Relaxed structures from a DFT study of these cases:
- tetrakis(dimethylamido)titanium adsorbed on a full inhibitor layer of butanethiol (bound by BuSH + OH* → C4H9S* + H2O; 2.7 per nm²) on amorphous TiO2 with 4.1 OH per nm²
- the reaction O-H* + Ti(NMe2)4 → O-Ti(NMe2)3* + HNMe2 (Ti(NMe2)4 = tetrakis(dimethylamido)titanium) at a full inhibitor layer of butanethiol (bound by BuSH + OH* → C4H9S* + H2O; 2.7 per nm²) on amorphous TiO2 with 4.1 OH per nm²
- the reaction [C4H9S]* + Ti(NMe2)4 → NMe2* + [C4H9S]Ti(NMe2)3 (Ti(NMe2)4 = tetrakis(dimethylamido)titanium) at a full inhibitor layer of butanethiol (bound by BuSH + OH* → C4H9S* + H2O; 2.7 per nm²) on amorphous TiO2 with 4.1 OH per nm²
- tetrakis(dimethylamido)titanium adsorbed on a full inhibitor layer of butanethiol (bound by BuSH + OH* → C4H9S* + H2O; 2.7 per nm²), less one molecule per cell, on amorphous TiO2 with 4.1 OH per nm²
- the reaction O-H* + Ti(NMe2)4 → O-Ti(NMe2)3* + HNMe2 (Ti(NMe2)4 = tetrakis(dimethylamido)titanium) at a full inhibitor layer of butanethiol (bound by BuSH + OH* → C4H9S* + H2O; 2.7 per nm²), less one molecule per cell, on amorphous TiO2 with 4.1 OH per nm²
- the reaction [C4H9S]* + Ti(NMe2)4 → NMe2* + [C4H9S]Ti(NMe2)3 (Ti(NMe2)4 = tetrakis(dimethylamido)titanium) at a full inhibitor layer of butanethiol (bound by BuSH + OH* → C4H9S* + H2O; 2.7 per nm²), less one molecule per cell, on amorphous TiO2 with 4.1 OH per nm²

They can include metastable forms and reference structures, such as a clean host or a free molecule. Learned potentials proposed many of the starting structures, and made any amorphous part.

A slab (C24H62N4O71S4Ti37), relaxed in r2SCAN+rVV10 with the first 47 atoms held:
202
Lattice="13 0 0 -6.5 11.2583 0 0 0 32.5" pbc="T T F"
O 7.145 3.862 6
O -3.152 5.491 6.403
O 4.19 3.112 6.476
O 3.922 0.177 6.751
Ti 8.773 4.061 6.781
O -2.293 8.465 6.923
O 9.6 2.466 7.042
Ti 5.65 3.967 7.07
Ti -2.344 6.75 7.476
Ti 3.905 1.723 7.724
O 5.365 5.664 7.66
Ti -2.189 10.043 7.885
O -0.652 6.258 7.987
Ti 9.406 1.253 8.396
O 8.118 4.448 8.43
O 4.618 8.38 8.356
O 4.009 11.092 8.418
O 5.609 2.754 8.466
O 7.615 0.843 8.588
O 2.293 1.978 8.579
O -0.467 9.516 8.633
O -3.709 9.711 8.83
Ti 5.281 6.845 9.042
O 4.681 0.531 9.054
O -3.212 6.684 9.059
O 7.301 7.459 9.077
O 1.489 4.777 9.332
O 6.505 10.214 9.358
Ti 4.756 9.804 9.48
Ti 6.247 1.338 9.596
Ti 8.244 5.801 9.605
Ti 0.101 5.889 9.558
Ti -5.105 9.102 9.731
O 9.809 2.031 9.945
O 3.756 6.204 9.909
Ti 1.299 1.832 10.098
Ti 0.307 9.35 10.187
O 2.165 9.78 10.227
O -0.526 1.768 10.281
O 6.402 5.481 10.282
O 0.693 7.411 10.531
Ti 2.87 4.807 10.566
O -1.097 5.112 10.661
O 4.293 3.589 10.766
O 5.373 8.192 10.752
O -0.17 11.157 10.923
O 1.778 0.325 10.963
O 6.787 2.576 11.092
Ti 10.992 1.42 11.2
O 8.912 5.047 11.159
O 4.384 10.726 11.249
O 1.797 3.101 11.314
O -1.342 8.97 11.335
O -4.422 8.751 11.436
Ti 5.794 4.275 11.463
Ti -2.44 4.938 11.837
Ti 2.69 10.116 11.926
O 1.949 5.525 12.102
O 8.825 0.695 12.221
O 10.698 3.045 12.167
O 4.665 5.619 12.337
Ti 1.544 7.32 12.275
Ti -2.871 8.572 12.298
Ti 5.118 7.537 12.4
O 3.147 8.175 12.353
O 0.956 9.348 12.444
O -2.415 6.771 12.501
Ti 2.201 0.095 12.729
Ti 7.498 1.842 12.677
Ti -0.716 10.408 12.67
O -2.671 10.551 12.751
O 6.831 6.974 12.978
O 11.941 1.179 13.085
Ti 1.895 3.439 13.188
O 6.275 3.951 13.352
O 5.586 9.058 13.404
O 6.303 0.753 13.463
O 2.306 1.686 13.497
O -5.479 10.389 13.725
O -2.106 4.772 13.774
Ti -1.427 2.977 13.885
O 0.538 6.955 13.856
O 0.294 3.617 13.965
H 0.251 6.032 13.957
O -3.708 8.2 14.048
Ti 7.34 8.335 14.035
Ti 5.562 10.856 14.02
O 8.352 2.671 14.111
O 3.2 4.129 14.222
Ti 4.732 5.089 14.193
O -1.011 9.347 14.191
O 3.684 10.538 14.263
Ti -2.834 6.458 14.397
O 4.393 6.847 14.518
H 7.262 0.323 14.946
Ti 7.467 4.284 14.987
O 8.634 5.635 14.972
H 4.564 1.907 15.167
O 10.725 2.471 15.379
Ti -0.234 8.27 15.364
O -1.549 6.898 15.523
O 1.514 8.894 15.518
O 8.012 0.353 15.572
O 5.964 5.049 15.623
O 6.729 7.937 15.647
H 2.118 1.575 15.685
Ti 9.019 1.992 15.833
H 1.826 6.308 15.774
Ti 2.856 10.02 15.803
H -4.765 10.308 16.01
S 12.658 0.276 16.147
C 4.665 1.789 16.249
H -2.556 11.03 16.154
Ti 5.028 7.335 16.272
H 5.711 1.56 16.472
O 8.068 3.318 16.507
H 1.231 3.945 16.523
H -0.102 5.087 16.502
O 4.094 8.823 16.522
C 2.272 1.054 16.629
C 3.749 0.675 16.744
H 4.416 2.749 16.705
C -5.142 11.094 16.665
C 1.795 6.001 16.821
H -2.963 8.584 16.809
C 0.835 4.836 17.018
S 3.523 5.577 17.226
H 1.996 1.756 17.422
H 1.497 6.858 17.432
H 7.548 5.899 17.547
S -0.71 9.045 17.522
S 9.823 0.468 17.659
H -5.23 10.678 17.671
H 3.996 0.415 17.779
C -2.469 8.585 17.781
H 7.454 8.355 17.894
H 7.537 1.279 18.019
H -0.207 2.514 18.112
H 6.215 4.908 18.121
H -1.944 6.52 18.078
H -1.472 3.727 18.153
N 5.855 7.002 18.206
C 6.754 5.842 18.299
H -3.647 6.873 18.28
H -2.911 9.395 18.368
C 0.515 4.535 18.475
C -2.643 7.252 18.497
H 5.975 9.095 18.521
C 8.276 0.753 18.628
C -0.525 3.431 18.615
C 6.612 8.208 18.579
H 2.027 8.941 18.623
H 4.502 3.401 18.666
H 0.147 5.454 18.947
H 3.774 8.975 18.888
H 1.341 11.047 18.893
H 1.436 4.271 19.006
H 7.23 5.801 19.286
C 2.815 8.78 19.375
H 3.044 2.887 19.515
H 9.217 2.45 19.556
C 4.043 3.331 19.65
Ti 4.295 6.395 19.622
H 6.994 8.117 19.601
H -0.725 3.187 19.661
C 8.641 1.568 19.86
N 2.756 7.444 19.911
H 6.832 2.701 20.015
C -2.472 7.349 20.007
H 0.671 7.444 20.114
H -1.505 7.808 20.236
H 2.679 9.537 20.163
H 4.626 2.623 20.256
N 3.972 4.622 20.296
H -1.784 5.324 20.36
H 9.467 5.51 20.441
H -3.235 8.029 20.405
H 9.304 0.976 20.501
C 7.411 2.014 20.64
C -2.582 5.993 20.689
C 1.572 7.213 20.699
H 6.763 1.151 20.831
H 1.515 6.174 21.019
N 5.341 6.983 21.156
H 6.426 5.194 21.295
H 4.423 8.853 21.424
H 7.396 6.653 21.588
H 1.558 7.859 21.591
H 2.571 4.002 21.748
C 3.566 4.467 21.68
C 6.403 6.193 21.733
H 8.412 3.56 21.787
H -2.526 6.078 21.776
C 5.235 8.253 21.833
H 6.163 8.844 21.752
C 7.775 2.688 21.956
H 4.263 3.815 22.228
H 3.53 5.431 22.188
H 6.886 3.024 22.493
H 8.321 2.003 22.608
H 6.267 6.081 22.821
H 5.047 8.115 22.91

A slab (C24H62N4O71S4Ti37), relaxed in r2SCAN+rVV10 with the first 47 atoms held:
202
Lattice="13 0 0 -6.5 11.2583 0 0 0 32.5" pbc="T T F"
O 7.145 3.862 6
O -3.152 5.491 6.403
O 4.19 3.112 6.476
O 3.922 0.177 6.751
Ti 8.773 4.061 6.781
O -2.293 8.465 6.923
O 9.6 2.466 7.042
Ti 5.65 3.967 7.07
Ti -2.344 6.75 7.476
Ti 3.905 1.723 7.724
O 5.365 5.664 7.66
Ti -2.189 10.043 7.885
O -0.652 6.258 7.987
Ti 9.406 1.253 8.396
O 8.118 4.448 8.43
O 4.618 8.38 8.356
O 4.009 11.092 8.418
O 5.609 2.754 8.466
O 7.615 0.843 8.588
O 2.293 1.978 8.579
O -0.467 9.516 8.633
O -3.709 9.711 8.83
Ti 5.281 6.845 9.042
O 4.681 0.531 9.054
O -3.212 6.684 9.059
O 7.301 7.459 9.077
O 1.489 4.777 9.332
O 6.505 10.214 9.358
Ti 4.756 9.804 9.48
Ti 6.247 1.338 9.596
Ti 8.244 5.801 9.605
Ti 0.101 5.889 9.558
Ti -5.105 9.102 9.731
O 9.809 2.031 9.945
O 3.756 6.204 9.909
Ti 1.299 1.832 10.098
Ti 0.307 9.35 10.187
O 2.165 9.78 10.227
O -0.526 1.768 10.281
O 6.402 5.481 10.282
O 0.693 7.411 10.531
Ti 2.87 4.807 10.566
O -1.097 5.112 10.661
O 4.293 3.589 10.766
O 5.373 8.192 10.752
O -0.17 11.157 10.923
O 1.778 0.325 10.963
O 6.781 2.572 11.108
Ti 10.991 1.424 11.203
O 8.907 5.048 11.16
O 1.799 3.088 11.332
O -1.35 8.976 11.304
O 4.388 10.728 11.257
O -4.399 8.745 11.427
Ti 5.789 4.277 11.469
Ti -2.444 4.941 11.836
Ti 2.692 10.101 11.924
O 1.935 5.522 12.095
O 8.825 0.686 12.221
O 10.691 3.05 12.166
O 4.646 5.598 12.337
Ti 1.532 7.311 12.284
O 3.135 8.164 12.344
Ti -2.851 8.583 12.307
Ti 5.112 7.513 12.39
O 0.951 9.35 12.443
O -2.412 6.776 12.5
Ti 2.197 0.122 12.725
Ti 7.503 1.826 12.682
Ti -0.722 10.418 12.651
O -2.672 10.591 12.73
O 6.829 6.964 12.954
O 11.929 1.199 13.085
Ti 1.866 3.43 13.208
O 6.253 3.961 13.377
O 5.566 9.045 13.371
O 6.307 0.733 13.481
O 2.23 1.683 13.572
O -5.503 10.382 13.651
O -2.14 4.769 13.774
Ti -1.452 2.983 13.898
O 0.553 6.924 13.883
O 0.263 3.646 13.994
H 0.265 6 13.975
O -3.728 8.199 14.042
Ti 7.333 8.342 13.995
Ti 5.548 10.839 13.966
O 8.34 2.665 14.113
O -1.087 9.25 14.082
O 3.185 4.124 14.219
Ti 4.72 5.089 14.21
O 3.673 10.517 14.249
Ti -2.862 6.461 14.389
O 4.416 6.861 14.478
H 7.245 0.326 14.939
Ti 7.451 4.281 14.991
O 8.619 5.627 14.973
H 4.164 1.985 15.299
Ti -0.289 8.254 15.319
O 10.698 2.474 15.4
O -1.575 6.882 15.521
O 1.447 8.909 15.506
O 7.998 0.346 15.564
O 5.969 5.078 15.644
O 6.714 7.972 15.606
H -4.523 10.99 15.6
H 4.286 0.276 15.739
Ti 8.996 1.983 15.849
Ti 2.825 10.003 15.775
H 1.574 5.572 16.018
S 12.655 0.158 16.109
C 4.355 1.297 16.126
H 1.692 2.193 16.114
Ti 5.031 7.347 16.241
C 1.447 0.096 16.477
H 5.389 1.435 16.457
O 8.02 3.294 16.514
O 4.019 8.778 16.52
H -0.614 4.666 16.698
C 1.91 1.476 16.911
C 1.828 5.816 17.054
S 3.625 5.534 17.189
H 1.601 6.871 17.229
C 3.391 1.549 17.279
H -4.92 10.629 17.284
H 7.949 6.938 17.389
H -3.232 9.015 17.422
S -0.822 9.1 17.436
H -2.514 7.413 17.6
S 9.789 0.412 17.655
H 3.566 2.553 17.675
C -0.432 4.922 17.749
H 1.311 1.777 17.776
H 7.158 5.418 17.806
H 6.744 9.109 17.813
H 1.451 3.891 17.909
H -0.812 5.94 17.878
C -2.456 8.446 17.944
H 5.72 3.844 17.976
C 1.069 4.909 18.013
H 3.601 0.847 18.093
H 7.429 0.853 18.118
C 7.282 6.455 18.11
N 5.988 7.157 18.15
H -2.276 4.009 18.44
H -0.89 2.924 18.465
H 1.361 10.45 18.479
C 8.198 0.227 18.575
C -1.202 3.957 18.64
C 6.234 8.542 18.599
H 3.01 8.335 18.669
H 5.299 9.06 18.823
H 5.339 2.458 18.993
C 5.787 3.462 18.996
H 1.281 5.216 19.041
H 7.76 6.477 19.095
H 6.854 3.345 19.248
H 1.417 7.876 19.292
Ti 4.725 6.155 19.55
C -2.636 8.531 19.453
H 6.86 8.538 19.498
C 2.471 8.031 19.572
H -3.681 10.401 19.555
H -1.934 10.55 19.625
H -1.046 4.183 19.698
H -3.53 7.955 19.722
N 5.108 4.324 19.94
H -1.788 8.034 19.94
C 8.399 0.58 20.039
C -2.777 9.95 19.983
H 8.67 1.638 20.131
N 3.051 6.843 20.151
H 2.493 8.876 20.281
H 9.246 0.011 20.44
H 6.311 0.872 20.47
H 0.37 10.49 20.719
C 7.148 0.283 20.86
H 7.212 5.36 21.059
N 5.702 6.821 21.106
H 4.315 2.844 21.216
C 5.006 3.701 21.239
H 1.302 6.247 21.159
C 2.369 6.436 21.352
H 7.786 6.993 21.452
H 4.442 8.457 21.49
C -2.844 10.007 21.502
H 5.981 3.319 21.577
C 6.954 6.28 21.585
H 2.801 5.519 21.754
C 5.374 8.019 21.846
H 6.162 8.785 21.752
H -3.69 9.428 21.882
H -1.935 9.592 21.947
H -2.953 11.032 21.862
H 4.653 4.413 21.985
H 2.425 7.212 22.131
C 7.342 0.575 22.341
H 7.624 1.619 22.501
H 6.907 6.057 22.663
H 1.636 11.211 22.761
H 6.43 0.385 22.908
H 5.269 7.81 22.922

A slab (C16H38O71S4Ti36), relaxed in r2SCAN+rVV10 with the first 47 atoms held:
165
Lattice="13 0 0 -6.5 11.2583 0 0 0 30" pbc="T T F"
O 7.145 3.862 6
O -3.152 5.491 6.403
O 4.19 3.112 6.476
O 3.922 0.177 6.751
Ti 8.773 4.061 6.781
O -2.293 8.465 6.923
O 9.6 2.466 7.042
Ti 5.65 3.967 7.07
Ti -2.344 6.75 7.475
Ti 3.905 1.723 7.724
O 5.365 5.664 7.66
Ti -2.189 10.043 7.885
O -0.652 6.258 7.987
Ti 9.406 1.253 8.396
O 8.118 4.448 8.43
O 4.618 8.38 8.356
O 4.009 11.092 8.418
O 5.609 2.754 8.466
O 7.615 0.843 8.588
O 2.293 1.978 8.579
O -0.467 9.516 8.633
O -3.709 9.711 8.83
Ti 5.281 6.845 9.042
O 4.681 0.531 9.054
O -3.212 6.684 9.059
O 7.301 7.459 9.077
O 1.489 4.777 9.332
O 6.505 10.214 9.357
Ti 4.756 9.804 9.48
Ti 6.247 1.338 9.596
Ti 8.244 5.801 9.605
Ti 0.101 5.889 9.558
Ti -5.105 9.102 9.731
O 9.809 2.031 9.945
O 3.756 6.204 9.909
Ti 1.299 1.832 10.098
Ti 0.307 9.35 10.187
O 2.165 9.78 10.227
O -0.526 1.768 10.281
O 6.402 5.481 10.282
O 0.693 7.411 10.531
Ti 2.87 4.807 10.566
O -1.097 5.112 10.661
O 4.293 3.589 10.766
O 5.373 8.192 10.752
O -0.17 11.157 10.923
O 1.778 0.325 10.963
O 6.791 2.582 11.069
Ti 10.989 1.414 11.199
O 8.91 5.046 11.158
O 1.804 3.081 11.344
O -1.352 8.97 11.332
O 4.391 10.714 11.258
Ti 5.801 4.261 11.444
O -4.411 8.723 11.421
Ti -2.443 4.932 11.839
Ti 2.68 10.133 11.943
O 1.953 5.525 12.099
O 8.81 0.711 12.185
O 10.697 3.043 12.16
O 4.662 5.622 12.333
Ti 1.533 7.31 12.287
Ti -2.87 8.562 12.304
Ti 5.085 7.532 12.38
O 3.144 8.157 12.355
O 0.957 9.349 12.448
O -2.418 6.761 12.515
Ti 2.171 0.078 12.726
Ti 7.476 1.846 12.667
Ti -0.731 10.398 12.669
O -2.696 10.549 12.755
O 6.808 6.957 13.001
O 11.925 1.181 13.06
Ti 1.867 3.383 13.22
O 6.262 3.916 13.318
O 6.275 0.755 13.448
O 5.52 8.978 13.497
O 2.194 1.634 13.585
O -5.547 10.325 13.621
O -2.153 4.748 13.784
Ti -1.452 2.959 13.891
O 0.539 6.929 13.873
O 0.267 3.632 13.982
H 0.27 6.001 13.968
O -3.745 8.187 14.043
Ti 7.325 8.308 14.045
Ti 5.51 10.834 13.975
O 8.325 2.668 14.098
O 3.616 10.54 14.138
O 3.212 4.045 14.248
Ti 4.722 5.015 14.153
O -1.029 9.305 14.151
Ti -2.879 6.434 14.402
O 4.277 6.742 14.605
H 7.212 0.345 14.872
Ti 7.439 4.246 14.999
O 8.581 5.621 14.973
H 4.253 1.88 15.391
O 10.679 2.419 15.363
Ti -0.282 8.238 15.374
O 7.966 0.34 15.496
O -1.596 6.874 15.524
H 4.265 0.12 15.567
O 5.887 4.935 15.606
O 1.472 8.844 15.564
H -4.535 10.859 15.642
O 6.774 7.923 15.721
Ti 2.81 10.012 15.723
Ti 8.975 1.954 15.836
S 12.687 0.298 16.049
C 4.43 1.063 16.095
Ti 5.058 7.421 16.147
H 1.899 2.074 16.245
H 0.648 5.644 16.272
H 5.484 1.079 16.385
O 4.136 8.945 16.364
O 8.018 3.273 16.505
C -5.064 11.255 16.508
H 2.671 6.882 16.708
C 2.048 1.302 17.007
H 0.012 3.339 16.977
H -1.34 4.449 17.192
H 2.52 4.411 17.24
C 3.542 1.199 17.324
C 0.598 5.402 17.343
H -5.07 10.49 17.289
C -0.33 4.213 17.535
H -3.235 8.895 17.52
S -0.829 9.052 17.487
S 9.729 0.394 17.633
H -2.465 7.31 17.619
C 2.802 6.492 17.725
H 7.32 0.152 17.828
C 2.026 5.187 17.836
H 0.176 6.282 17.841
H 1.501 1.626 17.897
H 3.825 2.106 17.87
H 3.723 0.361 18.004
C -2.434 8.328 18.004
S 4.59 6.31 18.106
H 2.392 7.254 18.392
C 8.135 0.252 18.548
H -0.392 3.931 18.59
H 7.939 2.364 18.9
H 2.028 4.841 18.875
H 1.69 10.575 19.108
H 5.765 1.227 19.409
C 7.901 1.434 19.475
C -2.591 8.34 19.518
H -3.607 10.219 19.716
H -3.485 7.755 19.764
H -1.86 10.335 19.808
H -1.74 7.815 19.968
C -2.715 9.73 20.125
C 6.546 1.329 20.17
H 8.702 1.487 20.219
H 6.241 3.455 20.449
H 6.512 0.413 20.77
C 6.255 2.54 21.045
H 5.288 2.45 21.541
C -2.791 9.705 21.644
H 7.018 2.657 21.818
H -3.644 9.115 21.987
H -1.889 9.261 22.072
H -2.895 10.71 22.055

A slab (C16H38O71S4Ti36), relaxed in r2SCAN+rVV10 with the first 47 atoms held:
165
Lattice="13 0 0 -6.5 11.2583 0 0 0 30" pbc="T T F"
O 7.145 3.862 6
O -3.152 5.491 6.403
O 4.19 3.112 6.476
O 3.922 0.177 6.751
Ti 8.773 4.061 6.781
O -2.293 8.465 6.923
O 9.6 2.466 7.042
Ti 5.65 3.967 7.07
Ti -2.344 6.75 7.475
Ti 3.905 1.723 7.724
O 5.365 5.664 7.66
Ti -2.189 10.043 7.885
O -0.652 6.258 7.987
Ti 9.406 1.253 8.396
O 8.118 4.448 8.43
O 4.618 8.38 8.356
O 4.009 11.092 8.418
O 5.609 2.754 8.466
O 7.615 0.843 8.588
O 2.293 1.978 8.579
O -0.467 9.516 8.633
O -3.709 9.711 8.83
Ti 5.281 6.845 9.042
O 4.681 0.531 9.054
O -3.212 6.684 9.059
O 7.301 7.459 9.077
O 1.489 4.777 9.332
O 6.505 10.214 9.357
Ti 4.756 9.804 9.48
Ti 6.247 1.338 9.596
Ti 8.244 5.801 9.605
Ti 0.101 5.889 9.558
Ti -5.105 9.102 9.731
O 9.809 2.031 9.945
O 3.756 6.204 9.909
Ti 1.299 1.832 10.098
Ti 0.307 9.35 10.187
O 2.165 9.78 10.227
O -0.526 1.768 10.281
O 6.402 5.481 10.282
O 0.693 7.411 10.531
Ti 2.87 4.807 10.566
O -1.097 5.112 10.661
O 4.293 3.589 10.766
O 5.373 8.192 10.752
O -0.17 11.157 10.923
O 1.778 0.325 10.963
O 6.791 2.582 11.088
Ti 10.989 1.413 11.197
O 8.91 5.049 11.16
O 1.804 3.086 11.335
O -1.341 8.968 11.336
O 4.387 10.718 11.253
Ti 5.797 4.263 11.448
O -4.428 8.724 11.431
Ti -2.441 4.926 11.835
Ti 2.684 10.123 11.938
O 1.944 5.525 12.098
O 8.817 0.704 12.211
O 10.691 3.037 12.164
O 4.647 5.622 12.311
Ti 1.541 7.314 12.288
O 3.146 8.167 12.333
Ti -2.868 8.557 12.283
Ti 5.097 7.538 12.385
O -2.399 6.759 12.501
O 0.959 9.35 12.452
Ti 2.194 0.086 12.728
Ti 7.488 1.842 12.678
Ti -0.72 10.4 12.684
O -2.686 10.53 12.752
O 6.812 6.954 12.989
O 11.908 1.174 13.072
Ti 1.878 3.398 13.211
O 6.22 3.941 13.352
O 5.562 9.012 13.447
O 6.271 0.765 13.457
O 2.281 1.656 13.551
O -5.516 10.364 13.666
O -2.13 4.747 13.774
Ti -1.462 2.956 13.897
O 0.606 6.964 13.914
O 0.269 3.588 13.963
H 0.331 6.041 14.032
O -3.708 8.189 14.033
Ti 7.356 8.326 14.008
Ti 5.517 10.842 13.993
O 8.312 2.711 14.096
Ti 4.703 5.058 14.132
O -0.989 9.356 14.199
O 3.638 10.501 14.175
O 3.187 4.099 14.257
Ti -2.836 6.44 14.388
O 4.269 6.814 14.501
H 7.234 0.34 14.879
Ti 7.427 4.307 14.998
O 8.622 5.621 14.967
O 10.658 2.44 15.38
Ti -0.252 8.27 15.407
O 8.001 0.359 15.486
O -1.537 6.866 15.486
O 5.912 5.149 15.578
H 4.486 2.33 15.685
O 6.811 7.963 15.671
O 1.48 8.893 15.654
Ti 8.948 1.989 15.84
Ti 2.866 10.005 15.777
H 2.037 1.736 15.909
H -4.786 10.418 15.877
H -2.618 11.217 16.007
S 12.621 0.338 16.081
Ti 5.097 7.361 16.074
H 0.43 4.589 16.325
O 4.138 8.84 16.411
O 7.968 3.312 16.493
C -5.199 11.105 16.614
C 4.616 1.864 16.666
C 3.674 0.677 16.81
C 2.199 1.074 16.761
H 5.658 1.544 16.756
H -3.167 8.673 16.758
H 1.942 6.58 16.886
H 4.437 2.632 17.424
C 0.297 4.458 17.402
S -0.897 8.987 17.519
H 0.046 3.409 17.575
H -2.557 6.403 17.601
H -5.316 10.56 17.553
H 3.886 0.146 17.742
S 9.71 0.405 17.659
H 1.923 1.639 17.657
H -0.562 5.066 17.701
C -2.67 8.547 17.722
H 2.411 4.293 17.81
H 0.851 11.096 17.789
S 4.624 6.139 17.984
C 1.845 6.364 17.959
C 1.553 4.882 18.152
H 0.988 6.949 18.317
H -4.019 7.032 18.338
C -2.929 7.162 18.293
H -3.07 9.309 18.397
C 8.104 0.131 18.523
H 7.515 2.198 18.631
H 3.167 7.96 18.603
C 3.09 6.874 18.671
H 1.439 4.677 19.224
H 1.767 10.537 19.186
H 5.586 0.71 19.254
C 7.634 1.346 19.307
H -2.335 4.758 19.524
H -1.245 7.022 19.618
H 3.069 6.596 19.728
C -2.334 6.918 19.673
C 6.302 1.069 20
H 8.392 1.634 20.043
H 5.573 3.11 19.969
C -2.696 5.536 20.202
H 9.221 5.419 20.287
H -2.681 7.693 20.366
H 6.423 0.253 20.721
C 5.749 2.308 20.691
H 4.804 2.096 21.193
H -2.258 5.352 21.184
H 6.449 2.687 21.439

A slab (C16H38O71S4Ti36), relaxed in r2SCAN+rVV10 with the first 47 atoms held:
165
Lattice="13 0 0 -6.5 11.2583 0 0 0 30" pbc="T T F"
O 7.145 3.862 6
O -3.152 5.491 6.403
O 4.19 3.112 6.476
O 3.922 0.177 6.751
Ti 8.773 4.061 6.781
O -2.293 8.465 6.923
O 9.6 2.466 7.042
Ti 5.65 3.967 7.07
Ti -2.344 6.75 7.475
Ti 3.905 1.723 7.724
O 5.365 5.664 7.66
Ti -2.189 10.043 7.885
O -0.652 6.258 7.987
Ti 9.406 1.253 8.396
O 8.118 4.448 8.43
O 4.618 8.38 8.356
O 4.009 11.092 8.418
O 5.609 2.754 8.466
O 7.615 0.843 8.588
O 2.293 1.978 8.579
O -0.467 9.516 8.633
O -3.709 9.711 8.83
Ti 5.281 6.845 9.042
O 4.681 0.531 9.054
O -3.212 6.684 9.059
O 7.301 7.459 9.077
O 1.489 4.777 9.332
O 6.505 10.214 9.357
Ti 4.756 9.804 9.48
Ti 6.247 1.338 9.596
Ti 8.244 5.801 9.605
Ti 0.101 5.889 9.558
Ti -5.105 9.102 9.731
O 9.809 2.031 9.945
O 3.756 6.204 9.909
Ti 1.299 1.832 10.098
Ti 0.307 9.35 10.187
O 2.165 9.78 10.227
O -0.526 1.768 10.281
O 6.402 5.481 10.282
O 0.693 7.411 10.531
Ti 2.87 4.807 10.566
O -1.097 5.112 10.661
O 4.293 3.589 10.766
O 5.373 8.192 10.752
O -0.17 11.157 10.923
O 1.778 0.325 10.963
O 6.807 2.57 11.069
Ti 10.972 1.422 11.204
O 8.898 5.055 11.158
O 1.812 3.08 11.341
O -1.374 8.98 11.251
O 4.43 10.703 11.278
Ti 5.809 4.225 11.421
O -4.383 8.869 11.469
Ti -2.451 4.971 11.828
Ti 2.681 10.142 11.948
O 8.893 0.738 12.137
O 10.749 3.084 12.115
O 1.928 5.519 12.086
O 4.628 5.574 12.298
Ti 1.532 7.301 12.278
Ti 5.064 7.476 12.342
O 3.135 8.128 12.305
Ti -2.778 8.636 12.325
O 0.949 9.363 12.44
O -2.437 6.8 12.507
Ti 2.139 0.004 12.717
Ti 7.569 1.876 12.675
Ti -0.674 10.498 12.676
O -2.651 10.665 12.742
O 6.806 6.925 12.944
O 11.797 1.177 13.153
Ti 1.803 3.328 13.213
O 6.132 3.85 13.332
O 6.425 0.716 13.527
O 2.088 1.575 13.546
O 5.482 8.924 13.458
O -5.624 10.339 13.724
O 8.42 2.957 13.801
O -2.174 4.793 13.764
Ti -1.552 3.018 13.899
O 0.612 6.919 13.918
O -1.186 9.13 13.939
Ti 5.427 10.766 13.881
O 0.186 3.592 13.96
H 0.337 5.996 14.04
Ti 7.309 8.276 14.001
O 3.499 10.408 14.003
Ti 4.664 4.931 14.087
O -3.781 8.191 14.071
O 3.156 3.961 14.236
Ti -2.88 6.488 14.396
O 4.186 6.687 14.494
Ti 7.48 4.243 14.888
O 8.618 5.608 14.988
Ti -0.317 8.275 15.25
O 1.41 9.023 15.401
O 10.677 2.643 15.509
O 5.906 5.123 15.504
O -1.547 6.863 15.504
O 6.751 7.827 15.654
Ti 2.984 9.784 15.654
H 3.637 1.233 15.827
H -3.748 10.975 15.786
Ti 5.107 7.066 16.028
S 11.997 0.072 16.135
H 0.705 4.617 16.35
H 2.104 6.567 16.268
C 3.083 0.525 16.445
H 1.29 1.732 16.412
O 7.934 3.279 16.416
O 4.059 8.57 16.389
H -5.543 9.959 16.437
Ti 9.43 2.427 16.784
H -3.25 8.846 17.034
C 1.915 1.207 17.144
H 2.244 4.183 17.06
C 6.791 10.488 17.113
H 3.782 0.093 17.164
C 1.347 4.788 17.22
S 8.624 0.189 17.276
C 1.733 6.261 17.252
S -0.879 9.164 17.338
H 0.831 6.859 17.459
H -2.456 7.38 17.609
C -2.517 8.461 17.749
H 6.281 9.74 17.724
H 2.302 1.976 17.818
C 1.041 0.253 17.956
S 4.441 5.965 17.988
C 2.768 6.651 18.303
O 10.068 2.981 18.374
H 0.232 3.316 18.366
H 2.86 7.735 18.355
H 3.919 10.291 18.416
C 0.611 4.333 18.475
H 0.325 0.817 18.563
H -0.248 4.983 18.672
H 7.972 8.5 18.745
H -4.83 10.947 18.657
C 3.089 10.907 18.765
H 9.658 3.61 18.975
H 1.624 9.376 19.14
H 9.998 0.547 19.228
C -2.938 8.789 19.17
H 2.479 6.29 19.293
H -2.973 9.876 19.306
H 1.257 4.354 19.356
H 8.755 7.09 19.404
C -4.299 8.181 19.498
C 2.18 10.133 19.704
H -2.183 8.417 19.872
H 1.425 10.806 20.123
H 3.742 8.817 20.379
C 2.973 9.461 20.82
C -4.79 8.557 20.888
H -4.886 9.642 20.987
H 7.236 8.115 21.104
H 1.561 7.857 21.157
H 3.504 10.22 21.406
H -4.09 8.217 21.655
C 2.074 8.633 21.729
H 1.309 9.256 22.199
H 2.645 8.147 22.521
